Relaxed structures: Fm-3m Cu(111) on Pnma Ca2Si(100)

8 cells of Cu(111) on 1 of Ca2Si(100), with [10-1] along [010]; the film is strained by +2.9% and −4.7% in the plane and +0.8% along its normal. The learned potential PET-MAD placed the film on the substrate, for up to three pairs of terminations. DFT then relaxed up to 6 Å on each side of the interface, with the rest of the substrate held and the rest of the film rigid, and the same atoms of each slab alone.

The interface (Ca24Cu48Si12), relaxed in r2SCAN+rVV10:
84
Lattice="4.809 0 0 0 8.9982 0 0 0 48" pbc="T T F"
Ca 1.2 7.293 7.429
Ca 1.195 3.648 7.902
Si 3.605 5.552 8.545
Si 1.201 0.95 8.96
Ca 3.607 8.471 9.598
Ca 3.609 2.896 10.484
Ca 1.206 6.114 10.846
Ca 1.202 0.677 11.924
Si 1.202 3.563 12.631
Si 3.607 8.062 12.584
Ca 3.607 5.175 13.333
Ca 3.607 1.607 14.359
Ca 1.202 7.391 14.65
Ca 1.202 3.823 15.677
Si 1.202 0.936 16.426
Si 3.607 5.436 16.379
Ca 3.607 8.322 17.128
Ca 3.607 2.892 18.154
Ca 1.202 6.106 18.445
Ca 1.202 0.676 19.472
Si 1.202 3.563 20.221
Si 3.607 8.062 20.174
Ca 3.607 5.175 20.923
Ca 3.607 1.607 21.949
Ca 1.202 7.391 22.24
Ca 1.202 3.823 23.267
Si 1.205 0.906 24.033
Si 3.607 5.436 23.968
Ca 3.61 8.319 24.897
Ca 3.608 2.768 25.427
Ca 1.202 6.041 25.873
Ca 1.211 0.415 27.281
Si 1.206 3.484 27.485
Ca 3.606 5.248 27.995
Si 3.617 8.074 28.109
Ca 3.616 2.075 28.476
Cu 1.226 2.212 30.221
Cu 0.024 8.928 30.228
Cu 2.43 8.926 30.228
Cu 1.235 6.647 30.302
Cu 3.639 6.728 30.344
Cu 0.042 4.384 30.423
Cu 2.429 4.38 30.443
Cu 3.634 2.139 30.88
Cu 1.234 0.817 32.289
Cu 3.642 5.313 32.43
Cu 0.046 7.529 32.407
Cu 2.426 7.528 32.408
Cu 1.236 5.314 32.453
Cu 3.639 0.643 32.597
Cu 0.064 3.086 32.592
Cu 2.407 3.081 32.6
Cu 0.041 1.605 34.544
Cu 2.433 1.603 34.548
Cu 0.036 6.125 34.526
Cu 2.438 6.125 34.526
Cu 1.237 8.386 34.475
Cu 1.236 3.901 34.593
Cu 3.641 3.894 34.573
Cu 3.642 8.317 34.581
Cu 0.034 0.201 36.615
Cu 2.439 0.201 36.615
Cu 1.237 2.45 36.615
Cu 3.641 2.45 36.615
Cu 0.034 4.7 36.615
Cu 2.439 4.7 36.615
Cu 1.237 6.949 36.615
Cu 3.641 6.949 36.615
Cu 1.235 1.02 38.657
Cu 3.639 1.02 38.657
Cu 0.033 3.269 38.657
Cu 2.437 3.269 38.657
Cu 1.235 5.519 38.657
Cu 3.639 5.519 38.657
Cu 0.033 7.768 38.657
Cu 2.437 7.768 38.657
Cu 0.034 1.837 40.695
Cu 2.438 1.837 40.695
Cu 1.236 4.087 40.695
Cu 3.641 4.087 40.695
Cu 0.034 6.336 40.695
Cu 2.438 6.336 40.695
Cu 1.236 8.586 40.695
Cu 3.641 8.586 40.695

The strained slab of Fm-3m Cu(111) alone (Cu48), relaxed in r2SCAN+rVV10:
48
Lattice="4.809 0 0 0 8.9982 0 0 0 24" pbc="T T F"
Cu 1.239 2.203 6.865
Cu 3.644 2.204 6.864
Cu 0.038 4.453 6.864
Cu 2.442 4.452 6.865
Cu 1.239 6.702 6.865
Cu 3.644 6.702 6.864
Cu 0.037 8.951 6.865
Cu 2.442 8.952 6.864
Cu 1.238 0.778 8.904
Cu 3.643 0.779 8.904
Cu 0.036 3.028 8.904
Cu 2.441 3.028 8.904
Cu 1.24 5.277 8.904
Cu 3.645 5.278 8.904
Cu 0.037 7.527 8.904
Cu 2.442 7.527 8.904
Cu 0.036 1.609 10.963
Cu 2.441 1.609 10.963
Cu 1.237 3.858 10.963
Cu 3.642 3.858 10.963
Cu 0.036 6.108 10.963
Cu 2.441 6.108 10.963
Cu 1.239 8.357 10.963
Cu 3.643 8.358 10.963
Cu 0.036 0.187 13.023
Cu 2.441 0.187 13.023
Cu 1.238 2.436 13.023
Cu 3.643 2.436 13.023
Cu 0.036 4.686 13.023
Cu 2.441 4.686 13.023
Cu 1.238 6.935 13.023
Cu 3.643 6.935 13.023
Cu 1.236 1.005 15.065
Cu 3.641 1.005 15.065
Cu 0.034 3.255 15.065
Cu 2.439 3.255 15.065
Cu 1.236 5.504 15.065
Cu 3.641 5.504 15.065
Cu 0.034 7.754 15.065
Cu 2.439 7.754 15.065
Cu 0.036 1.823 17.103
Cu 2.44 1.823 17.103
Cu 1.238 4.072 17.103
Cu 3.642 4.072 17.103
Cu 0.036 6.322 17.103
Cu 2.44 6.322 17.103
Cu 1.238 8.571 17.103
Cu 3.642 8.571 17.103
